Relaxed structures: Fm-3m RbBr(100) on P212121 Rb2S5(001)

2 cells of RbBr(100) on 1 of Rb2S5(001), with [010] along [100]; the film is strained by −0.5% and −4.3% in the plane and +0.5% along its normal. The learned potential PET-MAD placed the film on the substrate, for up to three pairs of terminations. DFT then relaxed up to 6 Å on each side of the interface, with the rest of the substrate held and the rest of the film rigid, and the same atoms of each slab alone.

The interface (12 Br, 24 Rb and 30 S atoms), relaxed in r2SCAN+rVV10:
66
Lattice="6.5602 0 0 0 6.8191 0 0 0 57.6" pbc="T T F"
S 6.136 2.663 6.593
Rb 2.837 5.051 7.149
S 2.946 1.645 7.168
S 4.925 1.186 7.39
S 6.139 4.337 7.865
S 0.661 3.999 9.569
Rb 0.779 0.574 9.732
Rb 4.062 2.841 10.252
S 3.905 6.255 10.455
S 2.83 5.952 12.176
S 1.687 2.273 12.628
S 6.284 1.705 12.722
Rb 6.059 5.131 12.851
S 2.916 0.791 13.422
S 3.644 4.201 15.33
Rb 0.501 1.721 15.901
S 0.276 5.114 16.03
S 4.873 5.682 16.123
S 3.73 2.542 16.576
S 2.676 2.857 18.3
Rb 2.497 6.267 18.494
Rb 5.777 3.961 19.003
S 5.956 0.553 19.198
S 0.45 0.868 20.922
S 1.593 4.546 21.374
S 3.556 5.114 21.468
Rb 3.781 1.688 21.597
S 0.364 6.028 22.168
S 6.196 2.618 24.076
Rb 2.779 5.098 24.647
S 3.004 1.705 24.776
S 4.967 1.137 24.87
S 6.11 4.277 25.322
S 0.607 3.958 27.052
Rb 0.774 0.558 27.261
Rb 4.06 2.84 27.764
S 3.916 6.24 27.924
S 2.859 5.983 29.664
S 1.638 2.307 30.081
S 6.234 1.762 30.294
Rb 6.115 5.189 30.374
S 2.922 0.87 30.863
Rb 0.299 2.262 33.624
Br 0.17 5.67 33.656
Br 3.58 2.593 33.898
Rb 3.447 5.967 33.907
Br 0.248 2.308 37.151
Rb 0.209 5.721 37.188
Rb 3.527 2.435 37.265
Br 3.489 5.849 37.259
Rb 0.22 2.376 40.661
Br 3.5 2.376 40.661
Br 0.22 5.785 40.661
Rb 3.5 5.785 40.661
Br 0.22 2.376 44.106
Rb 3.5 2.376 44.106
Rb 0.22 5.785 44.106
Br 3.5 5.785 44.106
Rb 0.229 2.382 47.56
Br 3.509 2.381 47.555
Br 0.229 5.791 47.555
Rb 3.509 5.792 47.56
Br 0.221 2.38 50.99
Rb 3.501 2.378 50.989
Rb 0.221 5.788 50.989
Br 3.501 5.79 50.99

The strained slab of Fm-3m RbBr(100) alone (12 Br and 12 Rb atoms), relaxed in r2SCAN+rVV10:
24
Lattice="6.5602 0 0 0 6.8191 0 0 0 30.24" pbc="T T F"
Rb 0.216 2.382 6.51
Br 3.497 2.382 6.51
Br 0.216 5.792 6.51
Rb 3.497 5.792 6.51
Br 0.216 2.382 9.956
Rb 3.497 2.382 9.956
Rb 0.216 5.792 9.956
Br 3.497 5.792 9.956
Rb 0.216 2.382 13.401
Br 3.497 2.382 13.401
Br 0.216 5.792 13.401
Rb 3.497 5.792 13.401
Br 0.216 2.382 16.846
Rb 3.497 2.382 16.846
Rb 0.216 5.792 16.846
Br 3.497 5.792 16.846
Rb 0.225 2.389 20.3
Br 3.505 2.388 20.296
Br 0.225 5.798 20.296
Rb 3.505 5.798 20.3
Br 0.217 2.387 23.73
Rb 3.498 2.385 23.729
Rb 0.217 5.795 23.729
Br 3.498 5.796 23.73
